Relaxed structures: Pm-3m PrB6(111) on P63/mmc Ru(0001)

3 cells of PrB6(111) on 13 of Ru(0001), with [11-2] along [7-5-20]; the film is strained by −3.9% and −3.9% in the plane and +3.1% along its normal. The learned potential PET-MAD placed the film on the substrate, for up to three pairs of terminations. DFT then relaxed up to 6 Å on each side of the interface, with the rest of the substrate held and the rest of the film rigid, and the same atoms of each slab alone.

The interface (90 B, 15 Pr and 78 Ru atoms), relaxed in r2SCAN+rVV10:
183
Lattice="-2.6992 9.3502 0 -6.7479 -7.0126 0 0 0 38.4" pbc="T T F"
Ru -6.747 -5.455 7.531
Ru -5.397 -3.118 7.531
Ru -6.747 -0.78 7.531
Ru -4.048 -0.78 7.531
Ru -1.349 -0.78 7.531
Ru -8.097 1.557 7.531
Ru -5.397 1.557 7.531
Ru -2.698 1.557 7.531
Ru -6.747 3.895 7.531
Ru -4.048 3.895 7.531
Ru -1.349 3.895 7.531
Ru -5.397 6.232 7.531
Ru -2.698 6.232 7.531
Ru -6.748 -3.896 9.583
Ru -4.049 -3.896 9.583
Ru -8.097 -1.558 9.583
Ru -5.398 -1.558 9.583
Ru -2.699 -1.558 9.583
Ru -6.748 0.78 9.583
Ru -4.049 0.78 9.583
Ru -1.349 0.78 9.583
Ru -8.097 3.117 9.583
Ru -5.398 3.117 9.583
Ru -2.699 3.117 9.583
Ru -4.049 5.455 9.583
Ru -2.699 7.792 9.583
Ru -6.749 -5.455 11.735
Ru -5.399 -3.118 11.735
Ru -6.749 -0.78 11.735
Ru -4.049 -0.78 11.735
Ru -1.35 -0.78 11.735
Ru -8.098 1.557 11.735
Ru -5.399 1.557 11.735
Ru -2.7 1.557 11.735
Ru -6.749 3.895 11.735
Ru -4.049 3.895 11.735
Ru -1.35 3.895 11.735
Ru -5.399 6.232 11.735
Ru -2.7 6.232 11.735
Ru -6.749 -3.896 13.889
Ru -4.056 -3.889 13.889
Ru -8.107 -1.557 13.88
Ru -5.407 -1.551 13.884
Ru -2.689 -1.56 13.869
Ru -6.764 0.789 13.872
Ru -4.049 0.792 13.865
Ru -1.342 0.778 13.893
Ru -8.104 3.128 13.896
Ru -5.398 3.133 13.893
Ru -2.689 3.133 13.876
Ru -4.053 5.465 13.882
Ru -2.701 7.797 13.886
Ru -4.028 -0.798 15.948
Ru -6.749 -5.463 16.031
Ru -5.409 -3.122 16.004
Ru -6.784 -0.761 15.972
Ru -1.362 -0.819 16
Ru -8.11 1.545 16.011
Ru -5.429 1.547 15.966
Ru -2.682 1.575 15.966
Ru -6.755 3.897 16.017
Ru -4.013 3.891 15.985
Ru -1.345 3.891 16.017
Ru -5.398 6.215 16.008
Ru -2.711 6.214 15.999
Ru -4.04 0.775 17.91
Ru -4.039 -3.916 18.097
Ru -6.719 -3.83 18.135
Ru -8.068 -1.56 18.131
Ru -2.728 -1.569 18.072
Ru -5.358 -1.492 18.051
Ru -6.747 0.75 18.075
Ru -1.418 0.782 18.136
Ru -5.415 3.023 18.096
Ru -8.107 3.072 18.088
Ru -2.692 3.083 18.094
Ru -4.089 5.37 18.132
Ru -2.748 7.808 18.129
B -1.577 -0.873 19.838
B -6.718 -0.791 19.825
B -4.056 3.643 19.821
B -5.369 4.807 19.925
B -7.148 -2.49 19.98
B -2.615 9.048 19.954
B -5.489 -2.075 20.05
B -5.734 3.136 20.14
B -1.201 0.793 20.209
Pr -4.135 0.645 20.655
Pr -5.511 -4.821 20.824
Pr -2.784 6.112 20.776
B -2.534 -1.722 21.028
B -6.976 0.437 21.046
B -4.231 -2.223 21.118
B -8.215 1.667 21.107
B -2.911 3.229 21.062
B -1.244 3.701 21.146
B -5.666 5.945 21.104
B -1.654 2.01 21.187
B -6.55 2.15 21.163
B -3.506 -1.474 22.537
B -7.962 0.674 22.547
B -4.964 6.685 22.546
B -3.915 -3.165 22.569
B -6.311 1.142 22.565
B -2.649 2.288 22.582
B -7.554 2.352 22.587
B -0.981 2.769 22.606
B -2.234 3.95 22.572
Pr -6.395 -1.699 22.938
Pr -0.996 -0.117 22.965
Pr -5.07 3.773 22.982
B -4.802 -4.07 23.643
B -3.868 -0.309 23.646
B -7.92 3.573 23.647
B -2.542 5.15 23.645
B -3.772 6.366 23.639
B -2.101 6.822 23.637
B -6.485 -4.561 23.651
B -5.121 0.873 23.659
B -3.475 1.373 23.661
B -6.192 -5.527 25.08
B -5.782 -3.843 25.079
B -4.838 -0.085 25.084
B -3.183 0.414 25.084
B -4.441 1.603 25.089
B -7.233 4.313 25.077
B -3.504 5.393 25.076
B -1.836 5.867 25.074
B -3.078 7.072 25.076
Pr -3.254 -2.465 25.607
Pr -7.303 1.431 25.607
Pr -1.905 2.99 25.607
B -6.139 -2.642 26.148
B -7.365 -1.439 26.148
B -5.711 -0.98 26.148
B -1.967 0.119 26.148
B -0.312 0.579 26.148
B -4.789 2.812 26.148
B -6.015 4.015 26.148
B -4.361 4.475 26.148
B -3.439 8.266 26.148
B -7.098 -2.4 27.588
B -5.443 -1.93 27.59
B -1.7 -0.841 27.588
B -6.677 -0.731 27.588
B -1.279 0.827 27.588
B -5.748 3.055 27.588
B -4.093 3.525 27.59
B -5.327 4.723 27.588
B -2.744 8.979 27.59
Pr -5.502 -4.806 28.128
Pr -4.152 0.649 28.128
Pr -2.802 6.103 28.128
B -4.212 -2.233 28.629
B -2.578 -1.756 28.627
B -7.029 0.485 28.627
B -8.261 1.663 28.629
B -1.631 2.044 28.627
B -6.627 2.14 28.627
B -2.863 3.221 28.629
B -1.228 3.699 28.627
B -5.68 5.939 28.627
B -3.927 -3.169 30.1
B -3.525 -1.538 30.103
B -7.976 0.727 30.1
B -6.361 1.196 30.098
B -2.577 2.285 30.1
B -7.574 2.357 30.103
B -0.963 2.755 30.098
B -2.175 3.916 30.103
B -5.011 6.651 30.098
Pr -6.407 -1.69 30.505
Pr -1.009 -0.132 30.505
Pr -5.058 3.764 30.505
B -6.394 -4.584 30.948
B -5.044 0.87 30.948
B -3.695 6.324 30.948
B -4.865 -4.146 30.956
B -3.9 -0.232 30.951
B -3.516 1.308 30.956
B -7.949 3.664 30.951
B -2.55 5.222 30.951
B -2.166 6.762 30.956

The strained slab of Pm-3m PrB6(111) alone (90 B and 15 Pr atoms), relaxed in r2SCAN+rVV10:
105
Lattice="-2.6992 9.3502 0 -6.7479 -7.0126 0 0 0 24" pbc="T T F"
B -7.095 -2.421 6.58
B -5.556 -1.977 6.586
B -6.712 -0.869 6.58
B -1.696 -0.863 6.58
B -1.313 0.69 6.58
B -5.745 3.033 6.58
B -4.206 3.477 6.586
B -5.362 4.586 6.58
B -2.857 8.931 6.586
Pr -5.551 -4.873 7.136
Pr -4.201 0.581 7.136
Pr -2.852 6.035 7.136
B -4.264 -2.297 7.502
B -2.617 -1.823 7.499
B -7.078 0.41 7.499
B -8.312 1.599 7.502
B -1.68 1.968 7.499
B -6.665 2.073 7.499
B -2.914 3.157 7.502
B -1.267 3.632 7.499
B -5.729 5.864 7.499
B -3.995 -3.255 8.957
B -3.577 -1.576 8.957
B -8.043 0.641 8.957
B -6.382 1.119 8.955
B -2.645 2.2 8.957
B -7.625 2.32 8.957
B -0.984 2.678 8.955
B -2.227 3.879 8.957
B -5.033 6.574 8.955
Pr -6.456 -1.755 9.443
Pr -1.058 -0.197 9.443
Pr -5.106 3.699 9.443
B -6.525 -4.634 10.032
B -4.856 -4.148 10.031
B -3.921 -0.383 10.031
B -5.175 0.82 10.032
B -3.507 1.306 10.031
B -7.97 3.513 10.031
B -2.572 5.071 10.031
B -3.826 6.274 10.032
B -2.157 6.761 10.031
B -6.24 -5.597 11.461
B -5.831 -3.914 11.461
B -4.89 -0.143 11.461
B -3.232 0.346 11.459
B -4.481 1.54 11.461
B -7.28 4.242 11.459
B -3.541 5.311 11.461
B -1.882 5.8 11.459
B -3.132 6.995 11.461
Pr -3.3 -2.534 11.986
Pr -7.348 1.362 11.986
Pr -1.95 2.92 11.986
B -6.184 -2.712 12.527
B -7.41 -1.509 12.527
B -5.756 -1.049 12.526
B -2.012 0.05 12.527
B -0.358 0.509 12.526
B -4.835 2.742 12.527
B -6.061 3.946 12.527
B -4.407 4.405 12.526
B -3.485 8.197 12.527
B -7.143 -2.469 13.967
B -5.488 -1.999 13.968
B -1.745 -0.911 13.967
B -6.722 -0.801 13.967
B -1.324 0.757 13.967
B -5.794 2.985 13.967
B -4.139 3.455 13.968
B -5.373 4.653 13.967
B -2.789 8.909 13.968
Pr -5.547 -4.875 14.506
Pr -4.197 0.579 14.506
Pr -2.848 6.033 14.506
B -4.258 -2.303 15.008
B -2.623 -1.825 15.006
B -7.075 0.416 15.006
B -8.307 1.593 15.008
B -1.676 1.974 15.006
B -6.672 2.071 15.006
B -2.908 3.152 15.008
B -1.274 3.629 15.006
B -5.725 5.87 15.006
B -3.972 -3.239 16.479
B -3.57 -1.608 16.482
B -8.021 0.657 16.479
B -6.407 1.127 16.477
B -2.623 2.215 16.479
B -7.619 2.288 16.482
B -1.008 2.685 16.477
B -2.221 3.846 16.482
B -5.057 6.581 16.477
Pr -6.453 -1.76 16.884
Pr -1.054 -0.201 16.884
Pr -5.103 3.695 16.884
B -6.439 -4.654 17.327
B -4.911 -4.216 17.334
B -3.946 -0.301 17.33
B -5.09 0.8 17.327
B -3.561 1.238 17.334
B -7.994 3.594 17.33
B -2.596 5.153 17.33
B -3.74 6.255 17.327
B -2.212 6.693 17.334
